Relaxed structures: F-43m BP(110) on Fd-3m Si(110)

4 cells of BP(110) on 3 of Si(110), with [1-10] along [1-1-2]; the film is strained by +3.9% and +3.9% in the plane and −1.0% along its normal. The learned potential PET-MAD placed the film on the substrate, for up to three pairs of terminations. DFT then relaxed up to 6 Å on each side of the interface, with the rest of the substrate held and the rest of the film rigid, and the same atoms of each slab alone.

The interface (56 B, 6 H, 56 P and 72 Si atoms), relaxed in r2SCAN+rVV10:
190
Lattice="3.8403 5.431 0 -7.6806 5.431 0 0 0 60.48" pbc="T T F"
H 0.008 2.223 7.857
H -5.749 4.58 7.857
H -1.909 4.58 7.857
H 1.932 4.58 7.857
H -3.832 7.654 7.857
H 0.008 7.654 7.857
Si 0.008 1.355 9.074
Si -5.753 5.451 9.073
Si -1.913 5.451 9.073
Si 1.927 5.451 9.073
Si -3.832 6.786 9.074
Si 0.008 6.786 9.074
Si -3.835 2.723 10.973
Si 0.006 2.723 10.973
Si -5.754 4.077 10.972
Si -1.914 4.077 10.972
Si 1.927 4.077 10.972
Si -3.835 8.154 10.973
Si 0.004 1.359 12.886
Si -5.758 5.435 12.887
Si -1.918 5.435 12.887
Si 1.922 5.435 12.887
Si -3.836 6.79 12.886
Si 0.004 6.79 12.886
Si -3.84 2.716 14.8
Si 0 2.716 14.8
Si -5.76 4.073 14.8
Si -1.92 4.073 14.8
Si 1.92 4.073 14.8
Si -3.84 8.146 14.8
Si 0 1.358 16.721
Si -5.76 5.431 16.721
Si -1.92 5.431 16.721
Si 1.92 5.431 16.721
Si -3.84 6.789 16.721
Si 0 6.789 16.721
Si -3.84 2.716 18.641
Si 0 2.716 18.641
Si -5.76 4.073 18.641
Si -1.92 4.073 18.641
Si 1.92 4.073 18.641
Si -3.84 8.146 18.641
Si 0 1.358 20.561
Si -5.76 5.431 20.561
Si -1.92 5.431 20.561
Si 1.92 5.431 20.561
Si -3.84 6.789 20.561
Si 0 6.789 20.561
Si -3.84 2.716 22.481
Si 0 2.716 22.481
Si -5.76 4.073 22.481
Si -1.92 4.073 22.481
Si 1.92 4.073 22.481
Si -3.84 8.146 22.481
Si 0 1.358 24.401
Si -5.76 5.431 24.401
Si -1.92 5.431 24.401
Si 1.92 5.431 24.401
Si -3.84 6.789 24.401
Si 0 6.789 24.401
Si -3.794 2.719 26.305
Si 1.898 4.02 26.321
Si -5.699 4.097 26.321
Si -1.896 4.084 26.319
Si -3.806 8.209 26.29
Si -0.016 2.641 26.375
Si -1.94 5.585 28.149
Si -5.631 5.502 28.207
Si 0.096 6.713 28.164
Si -0.028 1.163 28.261
Si 1.905 5.214 28.332
Si -3.824 6.981 28.261
Si -1.879 4.077 29.867
Si -3.715 2.674 30.001
Si -0.207 2.484 30.144
Si -5.431 4.196 30.099
Si -3.578 8.381 30.218
Si 1.616 3.928 30.395
B 0.688 5.03 31.948
P 0.746 7.055 31.943
B -1.204 2.345 32.006
P -1.242 4.361 32.021
B -5.401 5.101 31.956
P -5.244 7.125 32.094
B -3.433 7.813 32.162
P -3.368 9.77 32.24
P -4.237 4.382 33.461
B -2.321 5.079 33.519
P -2.262 7.073 33.511
B -0.356 7.778 33.485
P -0.39 1.668 33.624
B 1.466 2.37 33.64
P 1.494 4.391 33.629
B 3.331 5.112 33.681
B -5.185 5.058 35.112
P 0.558 7.115 35.138
B -3.249 7.772 35.13
B -1.384 2.369 35.167
P -1.379 4.391 35.15
B 0.517 5.09 35.171
P -5.168 7.089 35.153
P -3.257 9.803 35.167
P -0.395 1.673 36.743
B 1.525 2.351 36.743
P -4.234 4.385 36.73
P 1.522 4.387 36.739
B -2.331 5.072 36.743
B 3.439 5.072 36.749
P -2.309 7.098 36.742
B -0.406 7.79 36.732
B -1.366 2.354 38.333
P -1.354 4.383 38.333
B -5.207 5.07 38.333
B 0.554 5.07 38.333
P -5.194 7.098 38.333
P 0.566 7.098 38.333
B -3.286 7.785 38.333
P -3.274 9.814 38.333
P -0.394 1.667 39.917
B 1.514 2.354 39.917
P -4.234 4.383 39.917
P 1.527 4.383 39.917
B -2.326 5.07 39.917
B 3.434 5.07 39.917
P -2.314 7.098 39.917
B -0.406 7.785 39.917
B -1.366 2.354 41.502
P -1.354 4.383 41.502
B -5.207 5.07 41.502
B 0.554 5.07 41.502
P -5.194 7.098 41.502
P 0.566 7.098 41.502
B -3.286 7.785 41.502
P -3.274 9.814 41.502
P -0.394 1.667 43.086
B 1.514 2.354 43.087
P -4.234 4.383 43.086
P 1.527 4.383 43.086
B -2.326 5.07 43.087
B 3.434 5.07 43.087
P -2.314 7.098 43.086
B -0.406 7.785 43.087
B -1.366 2.354 44.671
P -1.354 4.383 44.67
B -5.207 5.07 44.671
B 0.554 5.07 44.671
P -5.194 7.098 44.67
P 0.566 7.098 44.67
B -3.286 7.785 44.671
P -3.274 9.814 44.67
P -0.394 1.667 46.255
B 1.514 2.354 46.255
P -4.234 4.383 46.255
P 1.527 4.383 46.255
B -2.326 5.07 46.255
B 3.434 5.07 46.255
P -2.314 7.098 46.255
B -0.406 7.785 46.255
B -1.366 2.354 47.84
P -1.354 4.383 47.84
B -5.207 5.07 47.84
B 0.554 5.07 47.84
P -5.194 7.098 47.84
P 0.566 7.098 47.84
B -3.286 7.785 47.84
P -3.274 9.814 47.84
P -0.394 1.67 49.425
B 1.512 2.359 49.426
P -4.235 4.385 49.425
P 1.526 4.385 49.425
B -2.329 5.075 49.426
B 3.432 5.075 49.426
P -2.315 7.101 49.425
B -0.408 7.79 49.426
B -1.355 2.353 51.022
P -1.3 4.352 51.02
B -5.195 5.069 51.022
B 0.565 5.069 51.022
P -5.14 7.067 51.02
P 0.62 7.067 51.02
B -3.275 7.784 51.022
P -3.22 9.783 51.02
B 1.346 2.479 52.223
B -2.494 5.194 52.223
B 3.266 5.194 52.223
B -0.574 7.91 52.223
P -0.375 1.661 52.658
P -4.216 4.377 52.658
P 1.545 4.377 52.658
P -2.296 7.092 52.658

The strained slab of F-43m BP(110) alone (56 B and 56 P atoms), relaxed in r2SCAN+rVV10:
112
Lattice="3.8403 5.431 0 -7.6806 5.431 0 0 0 34.56" pbc="T T F"
P -1.313 4.369 6.922
P -5.154 7.085 6.922
P 0.606 7.085 6.921
P -3.234 9.799 6.922
B -1.517 2.475 7.354
B -5.359 5.193 7.358
B 0.403 5.193 7.356
B -3.437 7.907 7.356
P -0.316 1.625 8.543
B 1.548 2.344 8.55
P -4.157 4.341 8.544
P 1.603 4.341 8.543
B -2.292 5.059 8.55
B 3.469 5.059 8.55
P -2.236 7.056 8.543
B -0.371 7.775 8.549
B -1.342 2.351 10.14
P -1.325 4.376 10.137
B -5.182 5.066 10.141
B 0.579 5.066 10.141
P -5.166 7.09 10.136
P 0.596 7.09 10.135
B -3.262 7.782 10.14
P -3.245 9.807 10.137
P -0.364 1.658 11.726
B 1.546 2.343 11.729
P -4.204 4.372 11.726
P 1.556 4.372 11.727
B -2.294 5.06 11.729
B 3.466 5.06 11.729
P -2.284 7.09 11.725
B -0.373 7.774 11.728
B -1.339 2.345 13.318
P -1.327 4.373 13.318
B -5.18 5.061 13.318
B 0.581 5.061 13.318
P -5.167 7.089 13.318
P 0.593 7.089 13.318
B -3.259 7.776 13.318
P -3.247 9.804 13.318
P -0.367 1.658 14.902
B 1.541 2.345 14.903
P -4.207 4.373 14.902
P 1.554 4.373 14.902
B -2.299 5.061 14.903
B 3.461 5.061 14.903
P -2.287 7.089 14.902
B -0.379 7.776 14.903
B -1.339 2.345 16.487
P -1.327 4.373 16.487
B -5.18 5.061 16.487
B 0.581 5.061 16.487
P -5.167 7.089 16.487
P 0.593 7.089 16.487
B -3.259 7.776 16.487
P -3.247 9.804 16.487
P -0.367 1.658 18.071
B 1.541 2.345 18.072
P -4.207 4.373 18.071
P 1.554 4.373 18.071
B -2.299 5.061 18.072
B 3.461 5.061 18.072
P -2.287 7.089 18.071
B -0.379 7.776 18.072
B -1.339 2.345 19.656
P -1.327 4.373 19.656
B -5.18 5.061 19.656
B 0.581 5.061 19.656
P -5.167 7.089 19.656
P 0.593 7.089 19.656
B -3.259 7.776 19.656
P -3.247 9.804 19.656
P -0.367 1.658 21.24
B 1.541 2.345 21.241
P -4.207 4.373 21.24
P 1.554 4.373 21.24
B -2.299 5.061 21.241
B 3.461 5.061 21.241
P -2.287 7.089 21.24
B -0.379 7.776 21.241
B -1.339 2.345 22.825
P -1.327 4.373 22.825
B -5.18 5.061 22.825
B 0.581 5.061 22.825
P -5.167 7.089 22.825
P 0.593 7.089 22.825
B -3.259 7.776 22.825
P -3.247 9.804 22.825
P -0.367 1.661 24.41
B 1.539 2.35 24.411
P -4.208 4.376 24.41
P 1.553 4.376 24.41
B -2.302 5.065 24.411
B 3.459 5.065 24.411
P -2.288 7.092 24.41
B -0.381 7.781 24.411
B -1.328 2.344 26.007
P -1.273 4.343 26.005
B -5.168 5.059 26.007
B 0.592 5.059 26.007
P -5.113 7.058 26.005
P 0.647 7.058 26.005
B -3.248 7.775 26.007
P -3.193 9.774 26.005
B 1.373 2.47 27.208
B -2.467 5.185 27.208
B 3.293 5.185 27.208
B -0.547 7.901 27.208
P -0.348 1.652 27.643
P -4.189 4.367 27.643
P 1.572 4.367 27.643
P -2.269 7.083 27.643
